Relaxed surfaces of LaZn2Ga2 (I4/mmm)

Miller indices refer to the conventional cell with roughly a = 4.3 Å, c = 10.8 Å. A slab's termination, or an adsorbate's site, needn't be the most stable one. Unless it was free, the lattice is the bulk crystal's, which may come from another functional.

A (103) slab (10 Ga, 5 La and 10 Zn atoms), relaxed in r2SCAN:
25
Lattice="4.2929 0 0 -2.1464 8.3285 0 0 0 27.8915" pbc="T T F"
Zn 2.148 1.709 8.174
Ga 0.001 7.462 8.23
Ga 0.002 2.86 8.636
La 2.147 5.203 8.663
Zn 0.001 0.267 8.957
Zn 0.001 6.623 10.682
Ga -0.001 4.082 10.848
La 2.146 1.687 11.251
Ga 2.147 7.596 11.51
Zn 2.146 5.041 11.928
Zn -0.001 3.348 13.302
Ga 0 0.8 13.535
La 0 6.7 13.946
Ga 2.146 4.271 14.356
Zn 2.147 1.723 14.59
Zn 0 0.03 15.964
Ga 2.145 5.803 16.381
La 0 3.384 16.64
Ga 2.148 0.989 17.043
Zn -0.001 6.777 17.21
Zn 2.145 4.804 18.934
La 2.146 8.197 19.228
Ga 2.145 2.211 19.256
Zn -0.001 3.362 19.717
Ga -0.001 5.938 19.661

A (103) slab with Ga4La beyond the crystal's formula (18 Ga, 8 La and 14 Zn atoms), relaxed in r2SCAN:
40
Lattice="8.5857 0 0 -2.1464 8.3285 0 0 0 25.169" pbc="T T F"
Ga 6.438 1.636 8.042
Ga 4.295 7.427 8.023
Ga -0.004 7.359 8.148
Zn 2.147 1.586 8.157
La 2.148 5.123 8.597
La 6.436 5.099 8.569
Ga 0.006 2.75 8.669
Ga 4.286 2.742 8.708
Zn 0.006 0.131 9.064
Zn 4.285 0.125 9.063
Zn -0.001 6.659 10.634
Zn 4.298 6.728 10.553
Ga -0.011 4.095 10.818
Ga 4.301 4.149 10.824
La 2.149 1.7 11.263
La 6.437 1.699 11.255
Ga 2.143 7.594 11.568
Ga 6.446 7.603 11.563
Zn 2.131 5.037 11.898
Zn 6.45 5.057 11.898
Zn -0.011 3.333 13.271
Zn 4.308 3.353 13.271
Ga -0.007 0.787 13.606
Ga 4.296 0.796 13.601
La 0.002 6.691 13.914
La 4.29 6.69 13.906
Ga 2.139 4.241 14.345
Ga 6.451 4.295 14.351
Zn 6.44 1.731 14.535
Zn 2.142 1.662 14.616
Zn 2.154 8.265 16.106
Zn 6.433 8.259 16.105
Ga 2.153 5.648 16.461
Ga 6.433 5.64 16.5
La 0.004 3.291 16.6
La 4.291 3.268 16.572
Ga 6.443 1.031 17.021
Zn 4.293 6.804 17.012
Ga 2.144 0.963 17.146
Ga 0.002 6.754 17.127

A (103) slab with Ga4La beyond the crystal's formula (12 Ga, 5 La and 8 Zn atoms), relaxed in r2SCAN:
25
Lattice="4.2929 0 0 -2.1464 8.3285 0 0 0 27.8915" pbc="T T F"
Ga -0.002 7.385 7.949
Ga 2.146 1.563 7.988
La 2.145 5.062 8.522
Ga 0 2.666 8.722
Zn -0.001 0.042 9.168
Zn 0 6.779 10.513
Ga -0.001 4.181 10.768
La 2.146 1.71 11.282
Ga 2.146 7.578 11.637
Zn 2.145 5.034 11.876
Zn 0.002 3.397 13.225
Ga -0.003 0.852 13.583
La 0 6.7 13.946
Ga 2.149 4.219 14.308
Zn 2.145 1.674 14.666
Zn 0.001 0.037 16.015
Ga 2.146 5.822 16.255
La 0.001 3.361 16.61
Ga 2.148 0.89 17.124
Zn 0 6.62 17.379
Zn 2.147 5.029 18.723
Ga 2.146 2.405 19.169
La 0.001 0.009 19.369
Ga 0 3.508 19.903
Ga 0.002 6.015 19.943

A (103) slab with LaZn4 beyond the crystal's formula (14 Ga, 8 La and 18 Zn atoms), relaxed in r2SCAN:
40
Lattice="8.5857 0 0 -2.1464 8.3285 0 0 0 25.169" pbc="T T F"
Zn 2.14 1.663 8.145
Ga 0.005 7.397 8.123
Zn 6.447 1.699 8.174
Zn 4.287 7.519 8.405
Ga 0.004 2.82 8.628
Ga 4.291 2.83 8.577
La 2.132 5.142 8.631
La 6.453 5.16 8.638
Zn 0.056 0.236 8.98
Zn 4.235 0.245 8.969
Zn 0.005 6.66 10.623
Zn 4.29 6.551 10.715
Ga 4.295 4.029 10.812
Ga -0.005 4.095 10.822
La 2.142 1.685 11.231
La 6.444 1.694 11.283
Ga 2.151 7.627 11.518
Ga 6.438 7.614 11.532
Zn 6.426 5.041 11.913
Zn 2.158 5.05 11.905
Zn 0.014 3.349 13.256
Zn 4.282 3.34 13.264
Ga 0.002 0.776 13.637
Ga 4.289 0.763 13.651
La -0.004 6.696 13.886
La 4.298 6.706 13.938
Ga 6.444 4.295 14.347
Ga 2.144 4.362 14.357
Zn 6.435 1.73 14.546
Zn 2.149 1.839 14.454
Zn 2.204 8.145 16.2
Zn 6.384 8.154 16.189
La -0.013 3.231 16.53
La 4.308 3.248 16.538
Ga 6.435 5.57 16.541
Ga 2.149 5.56 16.592
Zn 2.152 0.871 16.764
Ga 6.435 0.993 17.046
Zn -0.008 6.691 16.995
Zn 4.299 6.727 17.024

A (103) slab with LaZn2 beyond the crystal's formula (14 Ga, 8 La and 16 Zn atoms), relaxed in r2SCAN:
38
Lattice="8.5857 0 0 -2.1464 8.3285 0 0 0 25.169" pbc="T T F"
Ga 0.008 7.36 8.093
Zn 2.164 1.582 8.226
Zn 6.436 1.427 8.325
La 2.088 5.019 8.621
La 6.5 5.074 8.588
Ga -0.01 2.694 8.67
Ga 4.314 2.732 8.651
Zn 0.052 0.118 9.136
Zn 4.264 0.121 9.145
Zn 4.287 6.918 10.232
Zn -0.01 6.707 10.586
Ga 4.306 4.271 10.735
Ga -0.008 4.115 10.818
La 2.154 1.731 11.345
La 6.423 1.73 11.324
Ga 2.166 7.529 11.594
Ga 6.404 7.556 11.587
Zn 6.458 5.025 11.916
Zn 2.137 4.978 11.957
Zn 4.302 3.412 13.211
Zn -0.018 3.365 13.253
Ga 0.035 0.834 13.582
Ga 4.274 0.861 13.575
La 0.016 6.66 13.845
La 4.285 6.659 13.824
Ga 2.133 4.119 14.434
Ga 6.447 4.275 14.351
Zn 6.45 1.683 14.583
Zn 2.152 1.472 14.937
Zn 2.176 8.269 16.024
Zn 6.388 8.272 16.033
La 4.352 3.372 16.548
Ga 2.125 5.658 16.518
Ga 6.449 5.696 16.499
La -0.06 3.316 16.581
Zn 0.003 6.963 16.844
Zn 4.276 6.808 16.943
Ga 6.431 1.03 17.076

A (103) slab with LaZn4 beyond the crystal's formula (8 Ga, 5 La and 12 Zn atoms), relaxed in r2SCAN:
25
Lattice="4.2929 0 0 -2.1464 8.3285 0 0 0 27.8915" pbc="T T F"
Zn 2.148 1.751 8.179
Zn 0 7.541 8.335
Ga 0.001 2.879 8.629
La 2.146 5.203 8.707
Zn 0 0.3 8.942
Zn 0 6.61 10.677
Ga 0 4.094 10.857
La 2.146 1.716 11.275
Ga 2.146 7.616 11.464
Zn 2.146 5.053 11.957
Zn 0.001 3.359 13.299
Ga -0.001 0.797 13.513
La 0 6.7 13.946
Ga 2.147 4.274 14.378
Zn 2.145 1.712 14.593
Zn 0 0.018 15.935
Ga 2.147 5.784 16.427
La 0 3.355 16.616
Ga 2.147 0.977 17.034
Zn 0 6.79 17.215
Zn 2.147 4.771 18.95
La 2.147 8.197 19.185
Ga 2.145 2.192 19.262
Zn 0 5.859 19.557
Zn -0.001 3.32 19.713
